Relaxed structures from a DFT study of CH3CH(CH3)NC(CH3)NC(CH3)CH3 adsorbed on Co/Si-terminated CoSi(100)

They can include metastable forms and reference structures, such as a clean host or a free molecule. Learned potentials proposed many of the starting structures, and made any amorphous part.

A slab (C8Co64H16N2Si64), relaxed in rev-vdW-DF2 with the first 64 atoms held:
154
Lattice="12.4992 0 0 0 12.4992 0 0 0 25" pbc="T T F"
Co 0 2.219 6
Co 6.25 2.219 6
Co 3.125 5.344 6
Co 9.374 5.344 6
Co 0 8.469 6
Co 6.25 8.469 6
Co 3.125 11.594 6
Co 9.374 11.594 6
Si 0.983 0 6.055
Si 7.232 0 6.055
Si 4.107 3.125 6.055
Si 10.357 3.125 6.055
Si 0.983 6.25 6.055
Si 7.232 6.25 6.055
Si 4.107 9.374 6.055
Si 10.357 9.374 6.055
Si 4.687 0.58 6.874
Si 10.937 0.58 6.874
Co 2.468 1.562 6.929
Co 8.718 1.562 6.929
Si 1.562 3.704 6.874
Si 7.812 3.704 6.874
Co 5.593 4.687 6.929
Co 11.842 4.687 6.929
Si 4.687 6.829 6.874
Si 10.937 6.829 6.874
Co 2.468 7.812 6.929
Co 8.718 7.812 6.929
Si 1.562 9.954 6.874
Si 7.812 9.954 6.874
Co 5.593 10.937 6.929
Co 11.842 10.937 6.929
Co 4.687 2.468 8.21
Co 10.937 2.468 8.21
Co 1.562 5.593 8.21
Co 7.812 5.593 8.21
Co 4.687 8.718 8.21
Co 10.937 8.718 8.21
Co 1.562 11.842 8.21
Co 7.812 11.842 8.21
Si 0.58 1.562 8.264
Si 6.829 1.562 8.264
Si 3.704 4.687 8.264
Si 9.954 4.687 8.264
Si 0.58 7.812 8.264
Si 6.829 7.812 8.264
Si 3.704 10.937 8.264
Si 9.954 10.937 8.264
Co 5.344 0 9.139
Co 11.594 0 9.139
Si 3.125 0.983 9.084
Si 9.374 0.983 9.084
Co 2.219 3.125 9.139
Co 8.469 3.125 9.139
Si 0 4.107 9.084
Si 6.25 4.107 9.084
Co 5.344 6.25 9.139
Co 11.594 6.25 9.139
Si 3.125 7.232 9.084
Si 9.374 7.232 9.084
Co 2.219 9.374 9.139
Co 8.469 9.374 9.139
Si 0 10.357 9.084
Si 6.25 10.357 9.084
Co 0.03 2.229 10.428
Co 6.268 2.216 10.418
Co 3.142 5.328 10.418
Co 9.392 5.346 10.431
Co 0.008 8.462 10.423
Co 6.253 8.463 10.425
Co 3.137 11.601 10.426
Co 9.387 11.594 10.425
Si 0.987 0.005 10.494
Si 7.234 0.001 10.492
Si 4.115 3.121 10.483
Si 10.369 3.136 10.497
Si 0.984 6.238 10.487
Si 7.229 6.25 10.488
Si 4.104 9.368 10.496
Si 10.356 9.379 10.481
Si 4.705 0.567 11.293
Si 10.948 0.577 11.3
Co 8.742 1.54 11.306
Co 2.477 1.567 11.347
Si 1.609 3.692 11.318
Si 7.821 3.695 11.295
Co 5.608 4.656 11.307
Si 4.684 6.808 11.304
Si 10.933 6.829 11.327
Co 2.483 7.775 11.301
Co 8.716 7.802 11.299
Si 1.569 9.943 11.298
Si 7.806 9.951 11.299
Co 5.604 10.902 11.306
Co 11.858 10.914 11.311
Co 11.85 4.702 11.371
Co 4.743 2.481 12.592
Co 11.006 2.498 12.603
Co 1.59 5.582 12.599
Co 7.856 5.621 12.602
Co 4.719 8.721 12.617
Co 10.958 8.739 12.591
Co 1.603 11.852 12.613
Co 7.859 11.87 12.607
Si 0.619 1.529 12.84
Si 3.703 4.626 12.847
Si 9.988 4.712 12.826
Si 0.586 7.775 12.77
Si 9.978 10.924 12.829
Si 6.872 1.556 12.852
Si 6.843 7.792 12.851
Si 3.733 10.899 12.863
Si 3.245 0.895 13.446
Co 8.478 3.088 13.395
Co 5.317 6.178 13.405
Co 2.192 9.299 13.399
Co 8.438 9.351 13.417
Co 5.352 12.442 13.388
Co 11.586 12.445 13.408
Si 9.48 0.962 13.464
Si 0.138 3.999 13.474
Si 6.359 4.069 13.453
Si 3.194 7.162 13.47
Si 9.383 7.25 13.467
Si 0.089 10.303 13.465
Si 6.334 10.322 13.472
Co 2.248 2.973 13.634
Co 11.485 6.292 13.665
H 12.032 7.342 14.954
N 12.396 4.165 15.228
H 4.727 2.356 15.441
C 11.418 5.234 15.409
H 9.681 3.937 15.494
N 1.975 3.222 15.593
C 11.979 6.559 15.824
H 2.867 0.567 15.955
C 0.889 3.815 16.081
H 4.537 3.996 16.103
C 10.125 4.782 16.052
H 9.387 5.596 16.081
H 0.527 6.52 16.155
C 4.37 2.927 16.308
H 11.342 7.089 16.547
C 2.903 2.654 16.611
C 2.619 1.169 16.845
H 1.556 0.995 17.075
H 10.292 4.423 17.084
H 4.979 2.642 17.18
C 0.678 4.112 17.548
H 2.703 3.167 17.562
H 3.229 0.793 17.68
H 12.245 4.663 17.696
H 1.499 4.713 17.963
H 0.613 3.18 18.129

A slab (C8Co64H16N2Si64), relaxed in rev-vdW-DF2 with the first 64 atoms held:
154
Lattice="12.4992 0 0 0 12.4992 0 0 0 25" pbc="T T F"
Co 0 2.219 6
Co 6.25 2.219 6
Co 3.125 5.344 6
Co 9.374 5.344 6
Co 0 8.469 6
Co 6.25 8.469 6
Co 3.125 11.594 6
Co 9.374 11.594 6
Si 0.983 0 6.055
Si 7.232 0 6.055
Si 4.107 3.125 6.055
Si 10.357 3.125 6.055
Si 0.983 6.25 6.055
Si 7.232 6.25 6.055
Si 4.107 9.374 6.055
Si 10.357 9.374 6.055
Si 4.687 0.58 6.874
Si 10.937 0.58 6.874
Co 2.468 1.562 6.929
Co 8.718 1.562 6.929
Si 1.562 3.704 6.874
Si 7.812 3.704 6.874
Co 5.593 4.687 6.929
Co 11.842 4.687 6.929
Si 4.687 6.829 6.874
Si 10.937 6.829 6.874
Co 2.468 7.812 6.929
Co 8.718 7.812 6.929
Si 1.562 9.954 6.874
Si 7.812 9.954 6.874
Co 5.593 10.937 6.929
Co 11.842 10.937 6.929
Co 4.687 2.468 8.21
Co 10.937 2.468 8.21
Co 1.562 5.593 8.21
Co 7.812 5.593 8.21
Co 4.687 8.718 8.21
Co 10.937 8.718 8.21
Co 1.562 11.842 8.21
Co 7.812 11.842 8.21
Si 0.58 1.562 8.264
Si 6.829 1.562 8.264
Si 3.704 4.687 8.264
Si 9.954 4.687 8.264
Si 0.58 7.812 8.264
Si 6.829 7.812 8.264
Si 3.704 10.937 8.264
Si 9.954 10.937 8.264
Co 5.344 0 9.139
Co 11.594 0 9.139
Si 3.125 0.983 9.084
Si 9.374 0.983 9.084
Co 2.219 3.125 9.139
Co 8.469 3.125 9.139
Si 0 4.107 9.084
Si 6.25 4.107 9.084
Co 5.344 6.25 9.139
Co 11.594 6.25 9.139
Si 3.125 7.232 9.084
Si 9.374 7.232 9.084
Co 2.219 9.374 9.139
Co 8.469 9.374 9.139
Si 0 10.357 9.084
Si 6.25 10.357 9.084
Co 0.012 2.215 10.423
Co 6.264 2.223 10.428
Co 3.14 5.34 10.428
Co 9.394 5.354 10.43
Co 0.017 8.46 10.42
Co 6.261 8.467 10.424
Co 3.132 11.588 10.427
Co 9.385 11.589 10.427
Si 7.233 0.003 10.482
Si 4.109 3.126 10.495
Si 10.36 3.124 10.49
Si 0.985 6.243 10.489
Si 7.243 6.256 10.502
Si 4.106 9.369 10.492
Si 10.358 9.367 10.477
Si 0.981 12.493 10.494
Si 4.689 0.574 11.3
Si 10.941 0.568 11.303
Co 2.482 1.53 11.312
Co 8.732 1.543 11.307
Si 1.568 3.689 11.304
Si 7.824 3.707 11.305
Co 5.621 4.667 11.315
Co 11.863 4.669 11.309
Si 4.697 6.821 11.303
Si 10.96 6.799 11.328
Co 2.487 7.78 11.312
Co 8.727 7.811 11.344
Si 1.564 9.938 11.303
Si 7.827 9.942 11.325
Co 5.597 10.916 11.299
Co 11.852 10.906 11.303
Co 4.739 2.493 12.612
Co 10.982 2.484 12.607
Co 1.609 5.607 12.607
Co 7.885 5.632 12.63
Co 4.74 8.743 12.616
Co 10.97 8.705 12.571
Co 1.595 11.851 12.615
Co 7.839 11.875 12.594
Si 6.863 1.555 12.848
Si 3.737 4.67 12.836
Si 10.004 4.686 12.83
Si 0.58 7.76 12.814
Si 6.865 7.8 12.837
Si 9.957 10.89 12.805
Si 0.601 1.53 12.854
Si 3.72 10.917 12.851
Co 2.218 3.064 13.405
Co 8.472 3.084 13.404
Co 5.342 6.204 13.412
Co 2.192 9.307 13.408
Si 6.315 10.338 13.431
Co 11.56 12.428 13.411
Co 5.332 12.457 13.407
Si 3.22 0.942 13.473
Si 9.459 0.944 13.464
Si 0.105 4.041 13.481
Si 6.364 4.082 13.472
Si 3.222 7.19 13.469
Si 0.069 10.291 13.46
Co 11.61 6.107 13.577
Si 9.478 7.21 13.564
Co 8.454 9.307 13.557
N 9.72 7.19 15.329
H 8.009 11.171 15.432
C 10.9 6.291 15.5
N 8.762 9.276 15.485
H 9.676 4.482 15.637
H 12.267 7.971 15.829
H 0.512 6.362 15.985
C 9.364 8.256 16.088
H 11.346 4.292 16.232
C 10.495 4.987 16.176
C 12.099 6.944 16.186
C 8.264 10.462 16.234
H 6.225 9.71 16.305
H 10.273 11.252 16.517
C 6.957 10.183 16.98
C 9.322 11.195 17.069
H 10.141 5.172 17.209
H 8.976 12.227 17.239
H 11.982 6.973 17.286
H 6.525 11.13 17.336
C 9.653 8.2 17.567
H 10.57 8.751 17.817
H 7.086 9.523 17.849
H 9.778 7.16 17.883
H 8.833 8.636 18.144
H 9.509 10.746 18.052

A slab (C8Co64H16N2Si64), relaxed in rev-vdW-DF2 with the first 64 atoms held:
154
Lattice="12.4992 0 0 0 12.4992 0 0 0 25" pbc="T T F"
Co 0 2.219 6
Co 6.25 2.219 6
Co 3.125 5.344 6
Co 9.374 5.344 6
Co 0 8.469 6
Co 6.25 8.469 6
Co 3.125 11.594 6
Co 9.374 11.594 6
Si 0.983 0 6.055
Si 7.232 0 6.055
Si 4.107 3.125 6.055
Si 10.357 3.125 6.055
Si 0.983 6.25 6.055
Si 7.232 6.25 6.055
Si 4.107 9.374 6.055
Si 10.357 9.374 6.055
Si 4.687 0.58 6.874
Si 10.937 0.58 6.874
Co 2.468 1.562 6.929
Co 8.718 1.562 6.929
Si 1.562 3.704 6.874
Si 7.812 3.704 6.874
Co 5.593 4.687 6.929
Co 11.842 4.687 6.929
Si 4.687 6.829 6.874
Si 10.937 6.829 6.874
Co 2.468 7.812 6.929
Co 8.718 7.812 6.929
Si 1.562 9.954 6.874
Si 7.812 9.954 6.874
Co 5.593 10.937 6.929
Co 11.842 10.937 6.929
Co 4.687 2.468 8.21
Co 10.937 2.468 8.21
Co 1.562 5.593 8.21
Co 7.812 5.593 8.21
Co 4.687 8.718 8.21
Co 10.937 8.718 8.21
Co 1.562 11.842 8.21
Co 7.812 11.842 8.21
Si 0.58 1.562 8.264
Si 6.829 1.562 8.264
Si 3.704 4.687 8.264
Si 9.954 4.687 8.264
Si 0.58 7.812 8.264
Si 6.829 7.812 8.264
Si 3.704 10.937 8.264
Si 9.954 10.937 8.264
Co 5.344 0 9.139
Co 11.594 0 9.139
Si 3.125 0.983 9.084
Si 9.374 0.983 9.084
Co 2.219 3.125 9.139
Co 8.469 3.125 9.139
Si 0 4.107 9.084
Si 6.25 4.107 9.084
Co 5.344 6.25 9.139
Co 11.594 6.25 9.139
Si 3.125 7.232 9.084
Si 9.374 7.232 9.084
Co 2.219 9.374 9.139
Co 8.469 9.374 9.139
Si 0 10.357 9.084
Si 6.25 10.357 9.084
Co 0.014 2.222 10.427
Co 6.258 2.219 10.429
Co 3.138 5.343 10.431
Co 9.391 5.342 10.422
Co 0.013 8.471 10.416
Co 6.264 8.463 10.426
Co 3.135 11.592 10.42
Co 9.382 11.588 10.425
Si 4.108 3.12 10.496
Si 10.362 3.127 10.492
Si 0.992 6.25 10.492
Si 7.234 6.251 10.487
Si 4.105 9.362 10.495
Si 10.36 9.377 10.496
Si 0.98 12.493 10.489
Si 7.228 12.49 10.496
Si 4.686 0.564 11.305
Si 10.938 0.579 11.29
Co 2.478 1.54 11.308
Co 8.729 1.53 11.304
Si 1.569 3.708 11.308
Si 7.835 3.691 11.289
Co 5.611 4.665 11.329
Co 11.866 4.669 11.31
Si 4.693 6.809 11.325
Si 10.943 6.823 11.299
Co 2.495 7.785 11.311
Co 8.74 7.787 11.306
Si 1.568 9.934 11.322
Si 7.818 9.941 11.305
Co 5.602 10.899 11.315
Co 11.847 10.912 11.326
Co 4.723 2.48 12.619
Co 10.987 2.508 12.611
Co 1.623 5.643 12.626
Co 7.874 5.606 12.596
Co 4.73 8.7 12.613
Co 10.999 8.742 12.607
Co 1.579 11.849 12.591
Co 7.852 11.851 12.619
Si 6.853 1.518 12.847
Si 3.72 4.697 12.814
Si 0.605 7.805 12.772
Si 6.854 7.777 12.827
Si 3.701 10.879 12.818
Si 0.618 1.552 12.854
Si 9.994 4.676 12.853
Si 9.989 10.914 12.863
Co 2.218 3.087 13.406
Co 8.474 3.062 13.392
Si 6.378 4.013 13.425
Co 11.592 6.209 13.407
Co 2.239 9.252 13.444
Co 8.458 9.313 13.413
Co 5.313 12.425 13.406
Co 11.573 12.49 13.372
Si 3.194 0.923 13.461
Si 9.471 0.944 13.454
Si 0.111 4.092 13.47
Co 5.372 6.14 13.464
Si 9.478 7.199 13.461
Si 6.332 10.293 13.468
Si 0.079 10.359 13.618
Si 3.261 7.218 13.708
H 5.445 5.619 15.147
N 1.667 9.094 15.262
C 0.457 9.926 15.531
H 3.246 4.458 15.62
N 3.034 7.256 15.556
H 1.64 11.746 15.742
H 5.68 7.365 15.78
H 11.662 8.185 15.784
H 10.844 9.748 15.94
C 5.291 6.364 16.001
C 2.175 8.177 16.074
C 11.774 9.206 16.182
C 0.816 11.225 16.252
H 12.443 11.901 16.266
C 3.831 6.39 16.449
C 3.237 4.987 16.586
H 5.931 5.904 16.773
H 2.193 5.031 16.929
H 3.819 4.392 17.307
H 11.836 9.153 17.281
H 1.118 11.039 17.298
H 3.837 6.854 17.446
C 1.887 8.17 17.552
H 1.171 8.946 17.818
H 1.503 7.197 17.89
H 2.812 8.379 18.113
